Relaxed structures from a DFT study of interstitial He at the antiphase boundary on (110) in SiC (F-43m)

They can include metastable forms and reference structures, such as a clean host or a free molecule. Learned potentials proposed many of the starting structures, and made any amorphous part.

A guest at one site (C176HeSi176), relaxed in r2SCAN:
353
Lattice="6.1609 -8.7129 0 6.1609 8.7129 0 0 0 34.0665" pbc="T T T"
Si 7.701 -6.361 0.623
Si 4.618 -6.328 0.666
C 6.149 -5.238 0.663
Si 1.541 -1.97 0.667
Si 4.617 -1.965 0.662
Si 7.701 -1.967 0.669
Si 10.786 -1.965 0.662
C 3.08 -0.88 0.671
C 6.159 -0.879 0.674
C 9.244 -0.88 0.674
Si 4.624 2.385 0.666
Si 7.701 2.384 0.67
C 3.093 3.475 0.663
C 6.164 3.475 0.677
C 9.239 3.475 0.677
C 6.162 7.833 0.672
Si 6.162 -8.507 2.221
He 7.701 -5.235 2.218
Si 3.072 -4.147 2.222
Si 6.115 -4.113 2.221
Si 9.288 -4.113 2.221
C 4.598 -3.042 2.205
C 7.701 -3.041 2.205
Si 3.08 0.206 2.222
Si 6.159 0.21 2.221
Si 9.243 0.21 2.221
C 1.541 1.281 2.207
C 4.62 1.298 2.205
C 7.701 1.296 2.205
C 10.783 1.298 2.205
Si 6.169 4.565 2.222
C 4.644 5.671 2.205
C 7.701 5.657 2.205
Si 4.619 -6.328 3.743
Si 1.54 -1.969 3.742
Si 4.617 -1.963 3.746
Si 7.701 -1.966 3.74
Si 10.786 -1.963 3.746
Si 4.623 2.385 3.743
Si 7.701 2.385 3.739
Si 7.701 -6.362 3.788
C 6.151 -5.242 3.789
C 3.079 -0.881 3.78
C 6.159 -0.881 3.777
C 9.244 -0.881 3.777
C 3.091 3.471 3.789
C 6.164 3.473 3.775
C 9.239 3.473 3.775
C 6.163 7.831 3.78
Si 6.156 -8.508 5.338
Si 3.08 -4.144 5.328
Si 6.158 -4.145 5.332
Si 9.244 -4.145 5.332
C 4.62 -3.06 5.255
C 7.701 -3.062 5.254
Si 3.086 0.205 5.338
Si 6.162 0.212 5.33
Si 9.241 0.212 5.33
C 1.54 1.277 5.284
C 4.622 1.292 5.258
C 7.701 1.294 5.254
C 10.781 1.292 5.258
Si 6.161 4.569 5.328
C 4.622 5.653 5.255
C 7.701 5.651 5.255
Si 4.621 -6.338 6.781
Si 7.701 -6.336 6.795
Si 1.54 -1.984 6.781
Si 4.623 -1.984 6.782
Si 7.701 -1.984 6.779
Si 10.78 -1.984 6.782
Si 4.621 2.375 6.781
Si 7.701 2.375 6.779
C 6.161 -5.243 6.914
C 3.083 -0.892 6.915
C 6.162 -0.889 6.911
C 9.241 -0.889 6.911
C 3.081 3.47 6.914
C 6.161 3.469 6.909
C 9.242 3.469 6.909
C 6.159 7.821 6.915
C 6.162 -4.558 8.401
C 3.081 -0.201 8.399
C 6.161 -0.201 8.397
C 9.241 -0.201 8.397
C 3.08 4.155 8.401
C 6.161 4.155 8.396
C 9.242 4.155 8.396
C 6.161 8.512 8.399
Si 4.622 -3.465 8.528
Si 7.701 -3.463 8.528
Si 1.541 0.892 8.533
Si 4.621 0.893 8.528
Si 7.701 0.893 8.526
Si 10.781 0.893 8.528
Si 4.62 5.248 8.528
Si 7.701 5.248 8.527
Si 6.161 -5.658 9.98
Si 3.081 -1.301 9.978
Si 6.161 -1.3 9.977
Si 9.241 -1.3 9.977
Si 3.08 3.055 9.98
Si 6.161 3.056 9.977
Si 9.242 3.056 9.977
Si 6.161 7.412 9.978
C 4.621 -2.382 10.052
C 7.701 -2.382 10.052
C 1.54 1.974 10.056
C 4.621 1.974 10.052
C 7.701 1.974 10.051
C 10.782 1.974 10.052
C 4.621 6.331 10.052
C 7.701 6.33 10.051
C 6.161 -4.561 11.53
C 3.081 -0.205 11.53
C 6.161 -0.204 11.529
C 9.242 -0.204 11.529
C 3.081 4.152 11.53
C 6.161 4.152 11.529
C 9.242 4.152 11.529
C 6.161 8.508 11.53
Si 4.621 -3.474 11.565
Si 7.701 -3.474 11.565
Si 1.54 0.882 11.567
Si 4.621 0.882 11.565
Si 7.701 0.883 11.564
Si 10.782 0.883 11.565
Si 4.621 5.239 11.565
Si 7.701 5.239 11.565
Si 6.161 -5.654 13.082
C 4.621 -2.385 13.098
C 7.701 -2.385 13.098
Si 3.081 -1.297 13.082
Si 6.161 -1.297 13.081
Si 9.242 -1.297 13.081
C 1.54 1.972 13.099
C 4.621 1.972 13.098
C 7.701 1.972 13.097
C 10.782 1.972 13.098
Si 3.081 3.059 13.082
Si 6.161 3.059 13.081
Si 9.242 3.059 13.081
C 4.621 6.328 13.098
C 7.701 6.328 13.098
Si 6.161 7.415 13.082
C 6.161 -4.562 14.625
Si 4.621 -3.473 14.631
Si 7.701 -3.473 14.632
C 3.081 -0.206 14.625
C 6.161 -0.206 14.624
C 9.242 -0.206 14.624
Si 1.54 0.884 14.632
Si 4.621 0.884 14.631
Si 7.701 0.884 14.631
Si 10.782 0.884 14.631
C 3.081 4.151 14.625
C 6.161 4.151 14.624
C 9.242 4.151 14.624
Si 4.621 5.24 14.631
Si 7.701 5.24 14.631
C 6.161 8.507 14.625
Si 6.161 -5.652 16.168
C 4.621 -2.385 16.168
C 7.701 -2.384 16.168
Si 3.081 -1.296 16.168
Si 6.161 -1.296 16.168
Si 9.242 -1.296 16.168
C 1.54 1.972 16.169
C 4.621 1.972 16.168
C 7.701 1.972 16.168
C 10.782 1.972 16.168
Si 3.081 3.06 16.168
Si 6.161 3.06 16.168
Si 9.242 3.06 16.168
C 4.621 6.328 16.168
C 7.701 6.328 16.168
Si 6.161 7.417 16.168
C 6.161 -4.562 17.712
Si 4.621 -3.473 17.705
Si 7.701 -3.473 17.705
C 3.081 -0.206 17.712
C 6.161 -0.206 17.712
C 9.242 -0.206 17.712
Si 1.54 0.884 17.705
Si 4.621 0.884 17.705
Si 7.701 0.884 17.705
Si 10.782 0.884 17.705
C 3.081 4.151 17.712
C 6.161 4.151 17.712
C 9.242 4.151 17.711
Si 4.621 5.24 17.705
Si 7.701 5.24 17.705
C 6.161 8.507 17.712
C 4.621 -2.385 19.238
C 7.701 -2.385 19.238
C 1.54 1.972 19.238
C 4.621 1.972 19.238
C 7.701 1.972 19.238
C 10.782 1.972 19.238
C 4.621 6.328 19.238
C 7.701 6.328 19.238
Si 6.161 -5.653 19.255
Si 3.081 -1.297 19.255
Si 6.161 -1.297 19.255
Si 9.242 -1.297 19.255
Si 3.081 3.059 19.255
Si 6.161 3.059 19.255
Si 9.242 3.059 19.255
Si 6.161 7.416 19.255
C 6.161 -4.56 20.807
Si 4.621 -3.474 20.771
Si 7.701 -3.474 20.771
C 3.081 -0.204 20.807
C 6.161 -0.204 20.807
C 9.242 -0.204 20.807
Si 1.54 0.883 20.771
Si 4.621 0.883 20.771
Si 7.701 0.883 20.771
Si 10.782 0.883 20.771
C 3.081 4.152 20.807
C 6.161 4.152 20.807
C 9.242 4.152 20.807
Si 4.621 5.239 20.771
Si 7.701 5.239 20.771
C 6.161 8.509 20.807
C 4.621 -2.382 22.284
C 7.701 -2.382 22.284
C 1.54 1.974 22.283
C 4.621 1.974 22.284
C 7.701 1.974 22.284
C 10.782 1.974 22.284
C 4.621 6.331 22.284
C 7.701 6.331 22.284
Si 6.161 -5.657 22.358
Si 3.081 -1.301 22.358
Si 6.161 -1.301 22.358
Si 9.242 -1.301 22.358
Si 3.081 3.056 22.358
Si 6.161 3.056 22.358
Si 9.242 3.056 22.358
Si 6.161 7.412 22.358
Si 4.621 -3.464 23.808
Si 7.701 -3.464 23.808
Si 1.54 0.893 23.807
Si 4.621 0.893 23.808
Si 7.701 0.893 23.808
Si 10.782 0.893 23.808
Si 4.621 5.249 23.808
Si 7.701 5.249 23.808
C 6.161 -4.557 23.938
C 3.081 -0.201 23.938
C 6.161 -0.201 23.938
C 9.242 -0.201 23.938
C 3.081 4.156 23.938
C 6.161 4.156 23.938
C 9.242 4.156 23.938
C 6.161 8.512 23.938
C 6.161 -5.245 25.423
C 3.081 -0.889 25.423
C 6.161 -0.888 25.424
C 9.242 -0.888 25.424
C 3.081 3.468 25.423
C 6.161 3.468 25.424
C 9.242 3.468 25.424
C 6.161 7.824 25.423
Si 4.621 -6.338 25.554
Si 7.701 -6.338 25.553
Si 1.54 -1.982 25.554
Si 4.621 -1.982 25.554
Si 7.701 -1.982 25.554
Si 10.782 -1.982 25.554
Si 4.621 2.374 25.554
Si 7.701 2.374 25.555
Si 6.161 -8.502 27.003
Si 3.081 -4.145 27.004
Si 6.161 -4.145 27.003
Si 9.242 -4.145 27.003
Si 3.081 0.211 27.003
Si 6.161 0.211 27.004
Si 9.242 0.211 27.004
Si 6.161 4.568 27.004
C 4.621 -3.064 27.078
C 7.701 -3.063 27.078
C 1.54 1.292 27.076
C 4.621 1.293 27.078
C 7.701 1.293 27.079
C 10.782 1.293 27.078
C 4.621 5.649 27.078
C 7.701 5.649 27.078
Si 4.621 -6.328 28.591
Si 7.701 -6.329 28.587
C 6.161 -5.242 28.554
Si 1.54 -1.972 28.591
Si 4.621 -1.972 28.591
Si 7.701 -1.972 28.591
Si 10.782 -1.972 28.591
C 3.081 -0.886 28.554
C 6.161 -0.885 28.556
C 9.242 -0.885 28.556
Si 4.621 2.384 28.591
Si 7.701 2.384 28.592
C 3.081 3.471 28.554
C 6.161 3.471 28.556
C 9.242 3.471 28.556
C 6.161 7.827 28.554
Si 6.161 -8.505 30.105
Si 3.081 -4.149 30.108
Si 6.162 -4.149 30.105
Si 9.241 -4.149 30.105
C 4.622 -3.062 30.123
C 7.701 -3.061 30.124
Si 3.081 0.208 30.105
Si 6.162 0.208 30.108
Si 9.241 0.208 30.108
C 1.541 1.295 30.118
C 4.621 1.296 30.124
C 7.701 1.296 30.125
C 10.782 1.296 30.124
Si 6.161 4.564 30.108
C 4.62 5.651 30.123
C 7.701 5.651 30.124
Si 7.701 -6.328 31.647
C 6.161 -5.239 31.648
C 3.082 -0.886 31.648
C 3.08 3.473 31.648
C 6.16 7.827 31.648
Si 4.621 -6.329 31.658
Si 1.54 -1.974 31.658
Si 4.622 -1.973 31.657
Si 7.701 -1.974 31.66
Si 10.781 -1.973 31.657
C 6.162 -0.883 31.652
C 9.241 -0.884 31.652
Si 4.621 2.384 31.658
Si 7.701 2.384 31.66
C 6.161 3.474 31.653
C 9.242 3.474 31.653
Si 6.156 -8.511 33.19
Si 3.08 -4.148 33.198
Si 6.158 -4.149 33.193
Si 9.245 -4.149 33.193
C 4.62 -3.058 33.195
C 7.701 -3.06 33.198
Si 3.086 0.202 33.19
Si 6.161 0.207 33.196
Si 9.242 0.207 33.196
C 1.541 1.282 33.172
C 4.622 1.295 33.194
C 7.701 1.296 33.198
C 10.781 1.295 33.194
Si 6.162 4.564 33.198
C 4.622 5.655 33.195
C 7.701 5.653 33.197

A guest at one site (C176HeSi176), relaxed in r2SCAN:
353
Lattice="6.1609 -8.7129 0 6.1609 8.7129 0 0 0 34.0665" pbc="T T T"
Si 4.621 -6.328 0.674
Si 7.701 -6.328 0.675
C 6.161 -5.238 0.681
Si 1.54 -1.971 0.674
Si 4.621 -1.971 0.675
Si 7.701 -1.971 0.674
Si 10.782 -1.971 0.674
C 3.081 -0.882 0.682
C 6.161 -0.882 0.681
C 9.242 -0.882 0.681
Si 4.621 2.385 0.675
Si 7.701 2.385 0.674
C 3.081 3.475 0.682
C 6.161 3.474 0.681
C 9.242 3.474 0.681
C 6.161 7.831 0.681
Si 6.161 -8.504 2.225
Si 3.081 -4.147 2.225
Si 6.161 -4.147 2.225
Si 9.241 -4.147 2.225
C 4.621 -3.06 2.208
C 7.701 -3.059 2.208
Si 3.081 0.209 2.225
Si 6.161 0.209 2.225
Si 9.241 0.209 2.225
C 1.54 1.297 2.209
C 4.621 1.297 2.209
C 7.701 1.297 2.208
C 10.782 1.297 2.208
Si 6.161 4.566 2.225
C 4.621 5.653 2.208
C 7.701 5.653 2.208
Si 4.621 -6.327 3.741
Si 7.701 -6.327 3.741
Si 1.54 -1.971 3.741
Si 4.621 -1.971 3.741
Si 7.701 -1.971 3.741
Si 10.782 -1.971 3.741
Si 4.621 2.386 3.741
Si 7.701 2.386 3.741
C 6.161 -5.24 3.777
C 3.08 -0.884 3.777
C 6.161 -0.884 3.777
C 9.241 -0.884 3.777
C 3.08 3.473 3.777
C 6.161 3.473 3.777
C 9.241 3.473 3.777
C 6.161 7.829 3.777
Si 6.161 -8.5 5.328
Si 3.08 -4.144 5.328
Si 6.161 -4.144 5.328
Si 9.241 -4.144 5.328
C 4.621 -3.062 5.254
C 7.701 -3.062 5.254
Si 3.08 0.212 5.328
Si 6.161 0.212 5.328
Si 9.241 0.213 5.328
C 1.54 1.294 5.254
C 4.621 1.294 5.254
C 7.701 1.294 5.254
C 10.782 1.294 5.254
Si 6.161 4.569 5.328
C 4.621 5.651 5.254
C 7.701 5.65 5.254
Si 4.621 -6.337 6.778
Si 7.701 -6.337 6.778
Si 1.54 -1.981 6.778
Si 4.621 -1.981 6.778
Si 7.701 -1.981 6.778
Si 10.782 -1.981 6.778
Si 4.621 2.375 6.778
Si 7.701 2.375 6.778
C 6.161 -5.244 6.908
C 3.08 -0.887 6.908
C 6.161 -0.887 6.908
C 9.241 -0.887 6.908
C 3.08 3.469 6.908
C 6.161 3.469 6.908
C 9.241 3.469 6.908
C 6.161 7.825 6.908
C 6.161 -4.556 8.394
C 3.08 -0.2 8.394
C 6.161 -0.2 8.394
C 9.241 -0.2 8.394
C 3.08 4.156 8.394
C 6.161 4.157 8.394
C 9.241 4.157 8.394
C 6.161 8.513 8.394
Si 4.621 -3.463 8.524
Si 7.701 -3.463 8.524
Si 1.54 0.894 8.524
Si 4.621 0.894 8.524
Si 7.701 0.894 8.524
Si 10.782 0.894 8.524
Si 4.621 5.25 8.524
Si 7.701 5.25 8.524
Si 6.161 -5.656 9.974
C 4.621 -2.381 10.049
C 7.701 -2.381 10.048
Si 3.08 -1.3 9.974
Si 6.161 -1.3 9.974
Si 9.241 -1.3 9.974
C 1.54 1.975 10.048
C 4.621 1.975 10.048
C 7.701 1.975 10.049
C 10.782 1.975 10.049
Si 3.08 3.057 9.974
Si 6.161 3.057 9.974
Si 9.241 3.057 9.974
C 4.621 6.332 10.048
C 7.701 6.331 10.049
Si 6.161 7.413 9.974
C 6.161 -4.56 11.526
C 3.08 -0.204 11.526
C 6.161 -0.203 11.526
C 9.241 -0.203 11.526
C 3.08 4.153 11.525
C 6.161 4.153 11.526
C 9.241 4.153 11.526
C 6.161 8.509 11.526
Si 4.621 -3.473 11.562
Si 7.701 -3.473 11.561
Si 1.54 0.883 11.561
Si 4.621 0.883 11.561
Si 7.701 0.883 11.562
Si 10.782 0.883 11.562
Si 4.621 5.24 11.561
Si 7.701 5.24 11.562
Si 6.161 -5.653 13.078
C 4.621 -2.384 13.095
C 7.701 -2.384 13.094
Si 3.08 -1.297 13.078
Si 6.161 -1.296 13.078
Si 9.241 -1.296 13.078
C 1.54 1.972 13.094
C 4.621 1.972 13.094
C 7.701 1.972 13.095
C 10.782 1.972 13.095
Si 3.08 3.06 13.076
Si 6.161 3.06 13.078
Si 9.241 3.06 13.078
C 4.621 6.329 13.094
C 7.701 6.329 13.095
Si 6.161 7.416 13.078
C 6.161 -4.562 14.621
Si 4.621 -3.472 14.629
Si 7.701 -3.472 14.627
C 3.08 -0.206 14.622
C 6.161 -0.205 14.621
C 9.241 -0.205 14.621
Si 1.54 0.884 14.628
Si 4.621 0.884 14.628
Si 7.701 0.884 14.628
Si 10.782 0.884 14.628
C 3.08 4.151 14.619
C 6.161 4.151 14.621
C 9.241 4.151 14.622
Si 4.621 5.241 14.627
Si 7.701 5.241 14.629
C 6.161 8.508 14.621
Si 6.161 -5.652 16.165
C 4.621 -2.385 16.166
C 7.701 -2.384 16.164
Si 3.081 -1.296 16.166
Si 6.161 -1.296 16.165
Si 9.241 -1.295 16.165
C 1.54 1.972 16.164
C 4.621 1.972 16.164
C 7.701 1.972 16.166
C 10.782 1.972 16.166
Si 3.08 3.06 16.161
Si 6.161 3.061 16.165
Si 9.241 3.061 16.166
C 4.621 6.329 16.164
C 7.701 6.328 16.166
Si 6.161 7.417 16.165
C 6.161 -4.562 17.709
Si 4.62 -3.473 17.703
Si 7.701 -3.473 17.7
C 3.081 -0.206 17.71
C 6.161 -0.205 17.708
C 9.242 -0.205 17.709
Si 1.54 0.883 17.701
Si 4.621 0.883 17.701
Si 7.701 0.884 17.702
Si 10.782 0.884 17.702
C 3.081 4.151 17.702
C 6.161 4.151 17.709
C 9.241 4.15 17.71
Si 4.621 5.24 17.7
Si 7.702 5.24 17.703
C 6.161 8.507 17.708
C 4.62 -2.385 19.237
C 7.7 -2.383 19.232
C 1.54 1.971 19.235
C 4.621 1.971 19.235
C 7.701 1.971 19.237
C 10.782 1.971 19.237
Si 3.081 3.056 19.24
C 4.622 6.33 19.232
C 7.702 6.328 19.237
Si 6.161 -5.654 19.253
Si 3.081 -1.296 19.256
Si 6.16 -1.297 19.251
Si 9.242 -1.297 19.252
Si 6.161 3.059 19.253
Si 9.242 3.059 19.254
Si 6.162 7.416 19.251
C 6.16 -4.56 20.805
Si 4.62 -3.474 20.77
Si 7.698 -3.472 20.762
C 3.081 -0.204 20.809
C 6.162 -0.207 20.805
C 9.242 -0.206 20.806
Si 1.539 0.883 20.771
Si 4.623 0.883 20.771
Si 7.702 0.881 20.771
Si 10.782 0.881 20.771
C 3.081 4.16 20.78
C 6.162 4.153 20.805
C 9.242 4.151 20.807
Si 4.624 5.241 20.762
Si 7.702 5.239 20.77
C 6.16 8.506 20.805
C 4.621 -2.384 22.285
C 7.704 -2.389 22.278
C 1.533 1.974 22.281
C 4.629 1.974 22.281
C 7.704 1.972 22.286
C 10.78 1.972 22.286
Si 3.081 3.083 22.314
C 4.618 6.324 22.278
C 7.701 6.328 22.285
Si 6.16 -5.659 22.358
Si 3.081 -1.3 22.365
Si 6.167 -1.312 22.352
Si 9.242 -1.304 22.357
Si 6.163 3.054 22.358
Si 9.242 3.055 22.36
Si 6.155 7.401 22.352
Si 4.621 -3.464 23.811
Si 7.697 -3.457 23.812
Si 1.488 0.862 23.812
Si 4.673 0.862 23.812
Si 7.707 0.89 23.81
Si 10.776 0.89 23.81
Si 7.702 5.249 23.811
Si 4.626 5.256 23.812
C 6.16 -4.557 23.942
C 3.081 -0.204 23.947
C 6.185 -0.226 23.935
C 9.242 -0.204 23.941
C 3.081 4.189 23.94
C 6.162 4.156 23.942
C 9.242 4.155 23.941
C 6.137 8.487 23.935
He 3.081 2.064 23.954
C 6.149 -5.233 25.436
C 3.081 -0.892 25.433
C 6.162 -0.891 25.433
C 9.242 -0.89 25.429
C 3.081 3.479 25.44
C 6.173 3.48 25.436
C 9.242 3.468 25.428
C 6.16 7.822 25.433
Si 4.619 -6.337 25.559
Si 7.671 -6.336 25.576
Si 1.542 -1.984 25.562
Si 4.62 -1.984 25.562
Si 7.699 -1.982 25.562
Si 10.784 -1.982 25.562
Si 4.652 2.377 25.576
Si 7.704 2.375 25.559
Si 6.16 -8.501 27.013
Si 3.081 -4.144 27.012
Si 6.158 -4.139 27.015
Si 9.242 -4.143 27.016
Si 3.081 0.214 27.012
Si 6.162 0.212 27.013
Si 9.242 0.211 27.01
Si 6.164 4.574 27.015
C 4.619 -3.06 27.089
C 7.702 -3.062 27.088
C 1.538 1.294 27.095
C 4.624 1.294 27.095
C 7.702 1.294 27.084
C 10.781 1.294 27.084
C 4.621 5.651 27.088
C 7.703 5.653 27.089
Si 4.621 -6.327 28.599
Si 7.702 -6.326 28.605
C 6.161 -5.239 28.564
Si 1.542 -1.969 28.601
Si 4.62 -1.969 28.601
Si 7.702 -1.971 28.6
Si 10.782 -1.971 28.6
C 3.081 -0.881 28.566
C 6.162 -0.884 28.564
C 9.242 -0.883 28.563
Si 4.621 2.387 28.605
Si 7.702 2.386 28.599
C 3.081 3.473 28.568
C 6.162 3.473 28.565
C 9.242 3.473 28.563
C 6.161 7.829 28.564
Si 6.161 -8.503 30.117
Si 3.081 -4.147 30.116
Si 6.161 -4.147 30.117
Si 9.242 -4.147 30.118
C 4.621 -3.059 30.133
C 7.701 -3.059 30.133
Si 3.081 0.211 30.119
Si 6.161 0.21 30.117
Si 9.242 0.209 30.116
C 1.54 1.298 30.136
C 4.621 1.298 30.136
C 7.702 1.297 30.132
C 10.782 1.297 30.132
Si 6.162 4.566 30.117
C 4.621 5.654 30.133
C 7.702 5.654 30.133
Si 4.621 -6.328 31.667
Si 7.701 -6.327 31.669
C 6.161 -5.238 31.66
Si 1.541 -1.971 31.667
Si 4.621 -1.971 31.667
Si 7.701 -1.971 31.667
Si 10.782 -1.971 31.667
C 3.081 -0.882 31.661
C 6.161 -0.882 31.66
C 9.242 -0.882 31.66
Si 4.621 2.386 31.669
Si 7.701 2.385 31.667
C 3.081 3.475 31.662
C 6.161 3.475 31.661
C 9.242 3.475 31.66
C 6.161 7.831 31.66
Si 6.161 -8.505 33.204
Si 3.081 -4.148 33.204
Si 6.161 -4.148 33.204
Si 9.242 -4.148 33.205
C 4.621 -3.059 33.204
C 7.701 -3.059 33.204
Si 3.081 0.208 33.205
Si 6.161 0.208 33.204
Si 9.242 0.208 33.204
C 1.54 1.297 33.205
C 4.621 1.297 33.205
C 7.701 1.297 33.204
C 10.782 1.297 33.204
Si 6.161 4.565 33.204
C 4.621 5.653 33.204
C 7.701 5.653 33.204
